Relaxed point defects in SrCa3Cu4N4 (P-4m2)

Each is one defect in a periodic cell, named by the atoms that it adds and removes. Nearby atoms may have rearranged, and its site needn't be the most stable one. Unless it was free, the lattice is the bulk crystal's, which may come from another functional.

Ca in place of one N atom (Ca25Cu32N31Sr8, charge +1), loosely relaxed in r2SCAN:
96
Lattice="7.3677 7.3677 0 -7.3677 7.3677 0 0 0 13.8485" pbc="T T T"
Sr 0.002 3.677 0.015
Sr -7.36 7.371 0.015
Sr 3.69 7.388 0.012
Sr 3.691 11.035 0.011
N 0.015 1.843 1.901
Cu -5.514 5.522 1.918
N -3.671 5.524 1.899
Cu -1.831 5.517 1.906
N 0.012 5.525 1.896
Cu 1.854 5.53 1.917
N 3.697 5.529 1.898
Cu -5.508 9.21 1.918
N -3.669 9.209 1.886
Cu -1.827 9.21 1.887
N 0.014 9.212 1.895
N 3.702 9.21 1.91
Cu -1.831 12.902 1.907
N 0.012 12.893 1.896
Cu 1.854 9.21 1.957
Cu -1.827 1.842 2.052
Ca -3.683 3.715 3.541
Ca 0.07 3.708 3.534
Ca -7.291 7.345 3.529
Ca 3.683 7.338 3.54
Ca -3.632 7.385 3.537
Ca 0 7.37 3.542
Ca -3.627 11.035 3.533
Ca -0.005 11.05 3.542
Cu -1.835 1.844 4.591
Cu -5.474 5.51 5.09
Cu 1.9 5.547 5.091
N 1.932 3.707 5.162
Cu -1.814 5.483 5.24
Cu 5.555 5.57 5.24
N -5.442 7.35 5.164
N 1.835 7.371 5.213
Cu -1.822 9.21 5.219
Cu 1.851 9.212 5.173
N 1.829 11.053 5.21
Cu 1.845 1.845 5.341
N -1.808 7.344 5.253
N -1.808 11.076 5.254
N -1.786 3.599 5.44
N 5.587 7.455 5.433
Ca 0.264 3.999 6.835
Ca 0.261 14.423 6.84
Ca 3.536 7.23 6.932
Ca -3.631 7.375 6.919
Ca 0.012 7.417 6.929
Ca -3.632 11.041 6.922
Ca 0.014 11.003 6.929
Ca 3.523 11.199 6.928
Ca -1.611 1.84 7.111
Cu 1.806 1.839 8.259
N 3.745 9.217 8.404
Cu -1.829 5.509 8.635
N 3.689 5.481 8.63
Cu 5.538 5.54 8.636
N -3.678 5.569 8.63
N 0.015 5.574 8.641
N -3.678 9.206 8.597
Cu -1.826 9.21 8.626
N 0.035 9.211 8.603
Cu 1.89 9.211 8.59
N 0.014 12.844 8.641
Cu -5.515 5.525 8.716
Cu 1.853 5.524 8.715
Cu 5.407 9.213 9.55
Ca -3.704 3.765 10.346
Ca 3.663 7.292 10.342
Ca -3.683 7.415 10.297
Ca -0.004 7.399 10.315
Ca -3.681 11.001 10.297
Ca -0.004 11.023 10.316
Ca 0.009 3.712 10.359
Ca 0.014 14.7 10.362
Cu -1.841 1.842 11.93
N -1.837 7.376 11.948
N -1.832 11.044 11.949
N -1.832 3.706 12.026
N 1.845 3.682 11.968
Cu -5.518 5.529 11.965
Cu -1.839 5.541 11.996
Cu 1.848 5.524 11.964
N 5.531 7.346 12.026
N -5.518 7.371 11.969
N 1.841 7.368 11.96
Cu -5.515 9.21 11.994
Cu -1.834 9.21 11.964
Cu 1.858 9.21 11.955
N 1.84 11.052 11.959
Cu -1.84 12.878 11.996
Sr -3.671 7.358 13.842
Sr 0.01 7.366 13.844
Sr -3.668 11.06 13.842
Sr 0.013 11.059 13.842

Ca in place of one N atom (Ca25Cu32N31Sr8, charge +3), loosely relaxed in r2SCAN:
96
Lattice="7.3677 7.3677 0 -7.3677 7.3677 0 0 0 13.8485" pbc="T T T"
Sr -0.002 0.009 0.02
Sr -0.002 3.678 0.017
Sr -0.002 7.381 0.018
Sr -0.001 11.038 0.014
N -3.684 5.53 1.87
Cu -1.841 5.53 1.897
Cu 1.84 5.53 1.894
N 3.684 5.525 1.87
N 0 5.561 1.89
N -3.682 9.208 1.914
Cu -1.841 9.21 1.928
N 0 9.212 1.936
Cu 1.84 9.209 1.928
N 3.682 9.208 1.916
Cu -1.841 12.888 1.896
N 0 12.854 1.887
Cu 1.84 12.888 1.894
N 0 1.846 1.97
Cu -5.523 9.21 2.007
Cu 5.522 9.21 2.01
Ca -3.726 3.729 3.497
Ca 3.723 3.723 3.5
Ca 0.002 3.764 3.488
Ca -3.647 7.33 3.503
Ca 3.643 7.323 3.5
Ca 0.004 14.656 3.477
Ca 0 7.384 3.569
Ca 0.001 11.037 3.57
Cu -5.114 9.21 4.983
Cu 5.102 9.21 4.952
Cu -5.47 5.541 5.195
Cu -1.894 5.512 5.196
Cu 1.898 5.513 5.198
Cu 5.475 5.543 5.194
Cu -1.947 9.21 5.24
Cu 1.958 9.21 5.237
N -1.719 3.626 5.32
N 1.722 3.629 5.319
N -1.869 7.35 5.274
N -5.654 7.425 5.321
N 1.87 7.35 5.272
N 5.66 7.428 5.322
N -1.867 11.072 5.273
N 1.866 11.071 5.271
Ca -0.024 1.849 6.024
Ca 0.005 4.334 6.928
Ca 0.006 14.079 6.937
Ca -3.643 3.707 6.964
Ca 3.644 3.708 6.964
Ca -3.726 7.346 6.964
Ca 3.727 7.348 6.964
Ca 0 7.496 6.964
Ca 0 10.921 6.964
Cu -1.679 1.845 8.583
Cu 1.677 1.845 8.574
N -3.812 9.213 8.621
Cu -1.904 9.211 8.646
N 0 9.21 8.625
Cu 1.903 9.211 8.643
N 3.81 9.213 8.624
N -3.683 5.527 8.654
N 3.685 5.528 8.654
N 0.002 5.715 8.749
Cu -1.855 5.618 8.77
Cu 1.858 5.617 8.77
N 0.002 12.704 8.751
Cu -1.855 12.801 8.772
Cu 1.858 12.801 8.771
Ca -3.657 3.659 10.343
Ca 3.655 3.659 10.343
Ca -3.714 7.395 10.342
Ca 3.711 7.395 10.343
Ca 0.001 3.797 10.376
Ca 0.002 7.459 10.385
Ca 0.002 10.959 10.386
Ca 0.001 14.624 10.372
Cu -1.783 1.842 11.904
Cu 1.783 1.842 11.908
Cu -1.843 5.536 11.948
Cu -1.842 12.883 11.948
N -1.817 3.685 11.953
N 1.815 3.686 11.953
Cu 1.841 5.536 11.952
N -5.552 7.367 11.953
N -1.868 7.373 11.979
N 1.868 7.373 11.98
N 5.549 7.366 11.953
Cu -1.864 9.21 11.972
Cu 1.864 9.209 11.978
N -1.865 11.046 11.98
N 1.866 11.046 11.981
Cu 1.84 12.883 11.951
Sr -3.662 3.675 13.847
Sr 3.658 3.67 13.846
Sr -3.709 7.381 13.845
Sr 3.705 7.379 13.844

Ca in place of one N atom (Ca25Cu32N31Sr8, charge -1), loosely relaxed in r2SCAN:
96
Lattice="7.3677 7.3677 0 -7.3677 7.3677 0 0 0 13.8485" pbc="T T T"
Sr -0.011 0.013 0.011
Sr -0.002 3.675 0.007
Sr -0.005 7.389 0.018
Sr 0.004 11.034 0.014
Cu 1.838 1.843 1.928
N -3.689 5.549 1.855
Cu -1.847 5.539 1.868
Cu 1.836 5.529 1.878
N 3.678 5.504 1.855
N -0.006 5.561 1.876
N -3.687 9.21 1.896
Cu -1.842 9.211 1.912
N 0.001 9.213 1.941
Cu 1.844 9.21 1.911
N 3.683 9.207 1.894
Cu -1.848 12.88 1.867
N -0.006 12.856 1.873
Cu 1.836 12.889 1.88
N -0.005 1.846 1.993
Cu 5.52 9.211 1.971
Ca -3.726 3.753 3.52
Ca 0.002 3.789 3.53
Ca 3.638 7.292 3.523
Ca 0.003 14.631 3.523
Ca 3.679 3.69 3.559
Ca -3.685 7.363 3.555
Ca -0.008 7.379 3.603
Ca -0.008 11.042 3.603
Cu 4.746 9.206 5.037
Cu -5.461 5.523 5.187
Cu -1.854 5.512 5.234
Cu 1.89 5.519 5.205
Cu 5.517 5.54 5.237
N 1.831 7.35 5.242
Cu -5.141 9.206 5.21
Cu -1.98 9.21 5.227
Cu 2.104 9.206 5.233
N 1.83 11.061 5.244
N -1.702 3.635 5.315
N 1.729 3.654 5.272
N -5.628 7.387 5.25
N -1.852 7.358 5.261
N 5.674 7.415 5.325
N -1.849 11.061 5.259
Ca -0.305 1.842 5.986
Ca 0.015 7.462 6.938
Ca 0.014 10.955 6.938
Ca -3.65 3.696 6.964
Ca 3.692 3.7 6.958
Ca 0.088 4.199 7.002
Ca -3.676 7.347 6.956
Ca 3.719 7.357 6.967
Ca 0.111 14.212 6.986
Cu -5.554 9.172 8.375
N -3.676 9.217 8.644
N 0.007 9.211 8.618
Cu 1.852 9.207 8.627
N 3.684 9.207 8.632
Cu -1.805 1.892 8.66
N -3.653 5.529 8.671
N 3.715 5.524 8.67
Cu -1.84 9.212 8.663
Cu -1.818 5.568 8.761
Cu 1.885 5.597 8.787
N 0.035 5.684 8.768
N 0.034 12.741 8.763
Cu -1.816 12.841 8.755
Cu 1.885 12.834 8.791
Ca 0.004 0.019 10.29
Ca -3.655 3.662 10.324
Ca 0.002 3.68 10.304
Ca -3.708 7.409 10.31
Ca 3.708 7.396 10.32
Ca -3.7 11.016 10.309
Ca 0 7.453 10.362
Ca -0.001 10.97 10.362
Cu -1.802 1.846 11.894
Cu 1.81 1.844 11.957
N -1.811 3.693 11.968
N 1.816 3.686 11.95
Cu -1.839 5.538 11.969
Cu 1.836 5.532 11.955
N -5.558 7.368 11.955
N -1.865 7.377 11.984
N 1.862 7.374 11.984
N 5.552 7.367 11.956
Cu -1.855 9.213 11.988
Cu 1.853 9.21 12.019
N 1.864 11.047 11.98
N -1.859 11.05 11.988
Cu -1.838 12.888 11.964
Cu 1.834 12.89 11.951
Sr -3.662 3.683 13.841
Sr 3.655 3.674 13.844
Sr -3.707 7.38 13.842
Sr 3.708 7.369 13.839

Ca in place of one N atom (Ca25Cu32N31Sr8, charge +2, atomic moments summing to 0.6 μB), loosely relaxed in r2SCAN:
96
Lattice="7.3677 7.3677 0 -7.3677 7.3677 0 0 0 13.8485" pbc="T T T"
Sr 0.009 3.685 0.016
Sr -7.36 7.368 0.016
Sr 0.007 7.366 -0.001
Sr 3.683 7.373 0.015
Sr 3.685 11.046 0.016
Sr 0.007 11.055 -0.001
N 0.016 1.844 1.895
Cu -5.514 5.523 1.91
N -3.671 5.526 1.897
Cu -1.831 5.517 1.907
N 0.012 5.526 1.894
Cu 1.854 5.53 1.91
N 3.697 5.528 1.897
Cu -5.507 9.21 1.918
N -3.667 9.21 1.89
Cu -1.826 9.21 1.887
N 0.016 9.21 1.896
N 3.704 9.209 1.904
Cu -1.831 12.902 1.907
N 0.012 12.893 1.894
Cu -1.825 1.843 2.043
Cu 1.855 9.209 1.957
Ca -3.691 3.717 3.538
Ca 0.081 3.711 3.525
Ca -7.288 7.343 3.523
Ca 3.679 7.336 3.539
Ca -3.629 7.382 3.536
Ca 0.002 7.369 3.542
Ca -3.628 11.039 3.534
Ca 0.002 11.051 3.541
Cu -1.832 1.843 4.563
Cu -5.476 5.511 5.112
Cu 1.895 5.544 5.112
N 1.936 3.702 5.175
Cu -1.811 5.483 5.235
Cu 5.556 5.57 5.235
N -5.437 7.354 5.175
N 1.835 7.37 5.22
Cu -1.817 9.21 5.221
Cu 1.85 9.211 5.184
N 1.83 11.053 5.22
N -1.806 7.343 5.253
Cu -5.52 9.212 5.318
N -1.806 11.077 5.253
N -1.778 3.597 5.43
N 5.591 7.457 5.429
Ca 0.255 4.01 6.835
Ca 0.254 14.41 6.837
Ca -3.83 3.839 6.928
Ca 3.54 7.216 6.929
Ca -3.628 7.38 6.917
Ca 0.009 7.417 6.93
Ca -3.626 11.039 6.918
Ca 0.007 11.003 6.931
Ca -1.608 1.843 7.077
Cu 1.8 1.842 8.344
N 3.776 9.213 8.41
Cu -1.832 5.517 8.646
N 3.688 5.478 8.634
N -3.68 5.573 8.634
N 0.014 5.573 8.643
N -3.683 9.209 8.584
Cu -1.822 9.21 8.624
N 0.049 9.21 8.613
Cu 1.908 9.21 8.613
N 0.013 12.846 8.642
Cu -1.832 12.901 8.647
Cu -5.515 5.526 8.71
Cu 1.853 5.524 8.71
Cu 5.363 9.21 9.544
Ca -3.69 7.417 10.3
Ca 0.002 7.399 10.32
Ca -3.69 11.003 10.301
Ca 0.002 11.021 10.319
Ca 0.029 3.734 10.361
Ca -3.724 3.786 10.362
Ca 3.643 7.267 10.361
Ca 0.03 14.684 10.361
Cu -1.839 1.842 11.918
N -1.84 7.371 11.944
Cu -1.835 9.21 11.95
N -1.836 11.048 11.944
N -1.838 3.695 12.009
N 1.844 3.683 11.968
Cu -5.521 5.529 11.977
Cu -1.836 5.537 11.954
Cu 1.846 5.523 11.976
N -5.521 7.37 11.969
N 1.837 7.367 11.97
N 5.526 7.357 12.009
Cu -5.523 9.21 11.98
Cu 1.855 9.21 11.956
N 1.835 11.053 11.97
Cu -1.835 12.883 11.953
Sr -3.673 7.362 13.843
Sr -3.674 11.059 13.843

Ca in place of one Cu atom (Ca25Cu31N32Sr8, charge +1), loosely relaxed in r2SCAN:
96
Lattice="7.3677 7.3677 0 -7.3677 7.3677 0 0 0 13.8485" pbc="T T T"
N -3.685 5.491 1.849
Cu -1.836 1.845 1.907
N 0.008 1.843 1.941
Cu -1.841 5.511 1.869
N -0.002 5.525 1.88
Cu 1.836 5.544 1.863
Cu 5.527 5.533 1.87
N 3.683 5.554 1.85
Cu -5.524 9.208 1.916
Cu -1.855 9.212 1.909
N -0.011 9.212 1.9
Cu 1.836 9.213 1.876
N 3.684 9.211 1.891
N -0.002 12.884 1.88
Cu 1.836 12.869 1.861
N -3.694 9.208 1.981
Ca 3.688 3.797 3.501
Ca -3.68 7.25 3.502
Ca -0.009 7.373 3.541
Ca 3.683 7.386 3.54
Ca -0.01 11.044 3.544
Ca 3.683 11.032 3.543
Ca 0.023 3.71 3.563
Ca 0.021 14.705 3.56
Cu -1.835 1.841 5.224
N -1.84 3.683 5.246
Cu -1.845 5.515 5.185
Cu 5.521 5.534 5.186
Cu 1.799 5.619 5.198
N -1.869 7.363 5.241
N 1.837 7.416 5.249
N 5.528 7.367 5.247
Cu -1.903 9.208 5.225
Cu 1.831 9.209 5.216
N 1.833 11.003 5.247
N -1.87 11.053 5.24
Cu 1.801 12.801 5.198
N 1.837 3.824 5.253
N -5.534 7.228 5.254
Ca -4.848 9.209 5.757
Ca -0.029 3.775 6.924
Ca -0.005 7.371 6.918
Ca 3.67 7.411 6.932
Ca -0.006 11.043 6.917
Ca 3.669 11.005 6.93
Ca -0.03 14.642 6.927
Ca 3.774 4.002 6.959
Ca -3.595 7.047 6.96
N -3.741 9.21 8.218
N -0.004 1.844 8.521
Cu -1.903 9.208 8.505
Cu 1.825 1.844 8.581
N -0.006 5.543 8.63
N -0.05 9.207 8.573
Cu 1.809 9.209 8.619
N 3.665 9.209 8.609
Cu 5.52 9.212 8.598
N -0.006 12.869 8.629
N -3.685 5.442 8.686
Cu -1.839 5.49 8.721
Cu 1.832 5.57 8.699
N 3.682 5.6 8.685
Cu 5.529 5.553 8.72
Cu 1.832 12.841 8.699
Ca 0.002 0.012 10.297
Ca 0.001 3.671 10.299
Ca 3.669 3.675 10.283
Ca -3.7 7.374 10.279
Ca -0.026 7.392 10.301
Ca 3.672 7.407 10.322
Ca -0.026 11.022 10.301
Ca 3.671 11.008 10.323
Cu -1.843 1.842 11.948
N -1.833 3.681 11.948
N 1.847 3.682 11.932
Cu -1.846 5.524 11.933
Cu 1.842 5.529 11.933
Cu 5.525 5.528 11.932
N -5.517 7.369 11.932
N -1.881 7.369 11.929
N 5.534 7.37 11.947
Cu -5.523 9.209 11.928
Cu -1.876 9.209 11.942
N -1.876 11.049 11.931
Cu 1.843 12.89 11.934
N 1.822 7.37 11.95
Cu 1.828 9.209 11.957
N 1.819 11.049 11.951
Sr 0.001 0.007 13.845
Sr -0.002 3.672 13.843
Sr 3.67 3.684 13.834
Sr -3.697 7.367 13.836
Sr -0.024 7.379 13.832
Sr 3.678 7.374 13.834
Sr -0.023 11.039 13.833
Sr 3.678 11.042 13.833

Cu in place of one N atom (Ca24Cu33N31Sr8, charge -1, atomic moments summing to 0.4 μB), loosely relaxed in r2SCAN:
96
Lattice="7.3677 7.3677 0 -7.3677 7.3677 0 0 0 13.8485" pbc="T T T"
Sr 3.702 7.4 -0.001
Sr 3.702 11.016 -0.001
Cu -0.007 1.839 1.727
Cu -5.529 5.527 1.887
N -3.684 5.526 1.891
Cu -1.839 5.522 1.887
N 0 5.548 1.896
Cu 1.839 5.522 1.886
N 3.683 5.525 1.891
Cu 5.528 5.527 1.887
N -3.5 9.208 1.909
Cu -1.756 9.21 1.901
N -0.001 9.21 1.914
Cu 1.755 9.21 1.906
N 3.5 9.21 1.895
N 0 12.872 1.897
Cu -5.264 9.209 1.992
Cu 5.262 9.209 2.045
Ca -0.003 3.76 3.618
Ca 3.649 7.348 3.561
Ca -3.657 7.354 3.56
Ca -0.006 7.381 3.561
Ca -0.005 11.038 3.561
Ca -3.657 11.063 3.56
Ca 3.649 11.07 3.562
Ca -0.003 14.658 3.617
Cu 1.842 1.841 5.146
Cu 5.523 9.209 5.129
Cu -1.845 5.528 5.248
Cu 1.842 5.528 5.244
Cu 5.523 5.522 5.248
Cu -1.843 9.209 5.249
Cu 1.839 9.209 5.248
Cu 1.841 12.889 5.244
N -1.845 3.689 5.286
N 1.84 3.689 5.285
N -5.525 7.361 5.284
N -1.843 7.368 5.265
N 1.837 7.367 5.267
N 5.521 7.361 5.286
N -1.839 11.05 5.266
N 1.834 11.05 5.267
Ca -0.003 0.007 6.925
Ca -0.003 3.674 6.925
Ca -3.69 7.372 6.921
Ca -0.002 7.366 6.924
Ca 3.686 7.374 6.922
Ca -3.69 11.044 6.922
Ca 3.686 11.043 6.922
Ca -0.002 11.05 6.926
N -0.001 1.841 8.584
Cu -5.525 5.524 8.611
N -3.684 5.525 8.59
Cu -1.843 5.527 8.602
N -0.001 5.523 8.588
Cu 1.842 5.526 8.611
N 3.683 5.525 8.589
Cu 5.524 5.524 8.602
Cu -5.525 9.208 8.619
N -3.685 9.207 8.587
Cu -1.842 9.208 8.612
N 0 9.208 8.602
Cu 1.84 9.209 8.61
N 3.683 9.207 8.592
Cu 5.524 9.209 8.625
N 0 12.892 8.589
Ca -0.001 3.682 10.255
Ca -3.68 7.372 10.282
Ca 0 7.365 10.287
Ca 3.681 7.369 10.283
Ca 7.367 7.367 10.255
Ca -3.679 11.044 10.283
Ca 3.682 11.047 10.283
Ca -0.002 11.05 10.287
Cu 1.839 1.84 11.927
N -1.835 3.689 11.888
N 1.837 3.69 11.886
Cu -5.512 5.515 11.915
Cu -1.852 5.534 11.92
Cu 1.855 5.534 11.915
Cu 5.515 5.515 11.92
N -5.527 7.359 11.886
N -1.834 7.371 11.932
N 1.837 7.371 11.935
N 5.529 7.359 11.889
Cu -1.838 9.208 11.934
Cu 1.839 9.208 11.936
Cu 5.525 9.208 11.916
N -1.83 11.046 11.933
N 1.834 11.046 11.935
Sr -0.002 3.796 13.708
Sr 0.001 14.618 13.708
Sr -3.696 7.396 13.845
Sr -0.003 7.385 13.842
Sr -3.696 11.021 13.844
Sr 0 11.034 13.843

Cu in place of one Sr atom (Ca24Cu33N32Sr7, charge -1), loosely relaxed in r2SCAN:
96
Lattice="7.3677 7.3677 0 -7.3677 7.3677 0 0 0 13.8485" pbc="T T T"
Sr 0.001 3.555 0.019
Sr -3.689 3.693 0.005
Sr 3.681 3.692 0.006
Sr -3.855 7.359 0.024
Sr 3.854 7.36 0.024
Sr 0.002 11.182 0.02
Cu -1.821 1.849 1.926
Cu 1.822 1.849 1.926
N -3.69 5.53 1.899
Cu -1.844 5.528 1.87
N 0.001 5.547 1.87
Cu 1.846 5.529 1.87
N 3.691 5.53 1.898
N -3.69 9.206 1.896
Cu -1.844 9.208 1.87
N 0.001 9.189 1.872
Cu 1.845 9.208 1.87
N 3.691 9.207 1.895
Cu -1.82 12.886 1.926
Cu 1.822 12.887 1.926
N 0.001 1.948 2.055
N 0.001 12.786 2.054
Ca -3.683 3.684 3.549
Ca 3.685 3.684 3.549
Ca 0 7.367 3.542
Ca 0 14.733 3.454
Ca 0.001 3.742 3.582
Ca -3.68 7.368 3.553
Ca 3.68 7.368 3.553
Ca 0.002 10.996 3.581
Cu -1.845 1.845 5.222
Cu 1.845 1.845 5.221
Cu -5.522 5.523 5.221
Cu 5.522 5.523 5.221
N -5.529 7.368 5.224
N 5.527 7.368 5.224
N -1.846 3.69 5.271
N 1.847 3.69 5.272
Cu -1.847 5.53 5.254
Cu 1.846 5.53 5.254
N -1.838 7.368 5.256
N 1.836 7.368 5.256
Cu -1.846 9.206 5.254
Cu 1.845 9.206 5.254
N -1.846 11.046 5.271
N 1.847 11.046 5.272
Ca -0.001 0 6.837
Ca -0.001 3.698 6.918
Ca 3.683 3.684 6.921
Ca -3.696 7.368 6.917
Ca -0.002 7.368 6.935
Ca 3.693 7.368 6.918
Ca -0.001 11.038 6.918
Ca 3.683 11.051 6.922
N 0 1.86 8.539
N 0 12.877 8.538
Cu -1.843 1.846 8.592
Cu 1.843 1.847 8.592
N -3.685 5.529 8.609
Cu -1.844 5.525 8.619
N 0 5.531 8.625
Cu 1.844 5.525 8.62
N 3.685 5.53 8.609
N -3.685 9.206 8.609
Cu -1.844 9.21 8.619
N 0 9.205 8.625
Cu 1.844 9.21 8.62
N 3.685 9.206 8.609
Cu -1.843 12.89 8.591
Cu 1.844 12.889 8.591
Ca 0.001 0 10.104
Ca -3.683 3.685 10.307
Ca -0.001 3.695 10.302
Ca 3.686 3.685 10.307
Ca -3.699 7.367 10.307
Ca 0.002 7.367 10.312
Ca 3.7 7.368 10.307
Ca 0 11.042 10.302
Cu -1.8 1.85 11.923
Cu 1.8 1.85 11.923
N 1.838 3.69 11.949
N -5.58 7.368 11.906
N 5.581 7.369 11.908
N 1.837 11.047 11.949
Cu -1.799 12.887 11.922
Cu 1.8 12.887 11.922
N -1.837 3.69 11.95
Cu -1.852 5.531 11.978
Cu 1.851 5.532 11.977
N -1.884 7.368 11.951
N 1.887 7.368 11.953
Cu -1.852 9.205 11.978
Cu 1.852 9.205 11.978
N -1.836 11.047 11.95
Cu 0 0.001 12.703
Sr -0.001 7.369 13.846

Cu in place of one Ca atom (Ca23Cu33N32Sr8, charge -1), relaxed in r2SCAN:
96
Lattice="7.3677 7.3677 0 -7.3677 7.3677 0 0 0 13.8485" pbc="T T T"
Sr -3.674 3.69 0.024
Sr 3.667 3.67 0.003
Sr -3.692 7.37 0.019
Sr -0.001 7.408 0.003
Sr 0 11.114 0.039
Sr -0.004 0.041 0.078
N 0.012 2.006 1.716
Cu -1.804 1.808 1.923
Cu 1.827 1.832 1.901
N -3.726 5.539 1.92
Cu 1.802 5.533 1.872
N 3.631 5.509 1.887
Cu 5.472 5.519 1.861
Cu -1.875 5.563 1.913
N -0.038 5.575 1.907
N -3.682 9.207 1.905
Cu -1.839 9.209 1.908
N 0.007 9.247 1.913
Cu 1.85 9.213 1.909
N 3.697 9.214 1.896
Cu -5.574 5.595 1.961
N -0.057 12.993 2.023
Ca 0.002 3.635 3.516
Cu 6.787 6.813 3.545
Ca 3.714 7.356 3.521
Ca 3.667 3.669 3.556
Ca -3.724 7.381 3.591
Ca 0.02 7.383 3.557
Ca -0.022 11.087 3.588
Ca 3.679 11.052 3.553
N 5.633 7.324 5.094
Cu -1.785 1.805 5.154
N -1.846 3.65 5.232
N 1.806 3.675 5.213
Cu -1.815 5.501 5.202
Cu 1.847 5.519 5.215
Cu -5.533 5.55 5.196
N -1.77 7.339 5.23
Cu -5.523 9.184 5.216
Cu -1.836 9.18 5.247
Cu 1.847 9.209 5.215
N 1.815 11.054 5.223
N 1.906 7.365 5.265
N -1.869 11.011 5.268
Cu -1.854 12.853 5.26
N -5.336 7.367 5.43
Ca -7.308 7.364 6.815
Ca -3.682 3.687 6.897
Ca -0.001 3.676 6.897
Ca 3.666 3.667 6.911
Ca 0.035 7.359 6.917
Ca 3.753 7.366 6.878
Ca 0.004 11.043 6.919
Ca -3.587 7.358 6.963
Cu -1.828 1.838 8.595
N 0.012 1.837 8.581
Cu -5.516 5.525 8.613
N -3.671 5.508 8.626
Cu -1.83 5.517 8.633
N 0.011 5.522 8.597
Cu 1.853 5.529 8.598
N 3.694 5.535 8.589
Cu -5.515 9.209 8.617
N -3.669 9.222 8.635
Cu -1.828 9.216 8.632
N 0.014 9.211 8.607
Cu 1.856 9.209 8.601
N 3.697 9.205 8.576
Cu -1.83 12.897 8.576
N 0.011 12.893 8.583
Ca 0.01 3.678 10.274
Ca -7.365 7.365 10.284
Ca -3.683 7.37 10.307
Ca 0.004 7.371 10.29
Ca 3.696 7.373 10.279
Ca 3.682 11.045 10.292
Ca -3.666 11.066 10.292
Ca 0.014 11.061 10.3
Cu -1.84 1.844 11.943
Cu 1.842 1.845 11.943
N -1.848 3.687 11.919
N 1.854 3.689 11.915
Cu -1.843 5.529 11.937
Cu 1.846 5.531 11.936
N 1.846 7.374 11.93
Cu -5.526 5.533 11.973
Cu 5.532 5.533 11.973
N -5.523 7.372 11.957
N -1.843 7.372 11.95
N 5.524 7.372 11.951
Cu -1.835 9.216 11.962
Cu 1.842 9.217 11.963
N -1.822 11.057 11.952
N 1.843 11.057 11.971
Sr -0.007 3.765 13.807
Sr 3.673 7.374 13.838
